Relaxed surfaces of Mo7N12Na2 (Cm)

Miller indices refer to the conventional cell with roughly a = 5.0 Å, b = 8.6 Å, c = 11.5 Å, beta = 107.1°. A slab's termination, or an adsorbate's site, needn't be the most stable one. Unless it was free, the lattice is the bulk crystal's, which may come from another functional.

A (001) slab (Mo7N12Na2), relaxed in r2SCAN with the first 7 atoms held:
21
Lattice="5.0113 0 0 -2.5057 4.3737 0 0 0 25.83" pbc="T T F"
N 3.049 0 11.616
N 0.686 1.358 11.62
N 3.192 3.016 11.62
Mo 1.466 0 13.036
N 4.842 0 14.126
N 2.293 1.418 14.129
N -0.213 2.956 14.129
Na -0.072 2.895 7.658
N 0.733 1.503 9.216
N 3.234 2.855 9.213
N 0.768 4.36 9.212
Mo 1.49 0.008 10.221
Mo 3.998 1.431 10.419
Mo 1.513 2.922 10.439
Mo 0.61 1.506 15.348
Mo 3.175 0.005 15.432
Mo 3.122 2.889 15.425
N 4.827 0.029 16.566
N 2.279 1.465 16.569
N -0.212 2.94 16.58
Na 0.618 1.478 18.178

A (001) slab (Mo7N12Na2), relaxed in r2SCAN with the first 7 atoms held:
21
Lattice="5.0113 0 0 -2.5057 4.3737 0 0 0 23.9858" pbc="T T F"
Mo 1.493 0 10.219
Mo 4.017 1.436 10.426
Mo 1.511 2.938 10.426
N 3.049 0 11.616
N 0.686 1.358 11.62
N 3.192 3.016 11.62
Mo 1.466 0 13.036
Na 2.382 1.459 7.617
Na -0.123 2.914 7.617
N 3.237 0 9.16
N 0.686 1.493 9.164
N 3.192 2.88 9.164
N 4.857 0 14.13
N 2.296 1.413 14.14
N -0.21 2.961 14.14
Mo 3.221 0 15.43
Mo 0.663 1.482 15.455
Mo 3.169 2.892 15.455
N 4.953 0 16.54
N 2.434 1.444 16.532
N -0.071 2.93 16.532
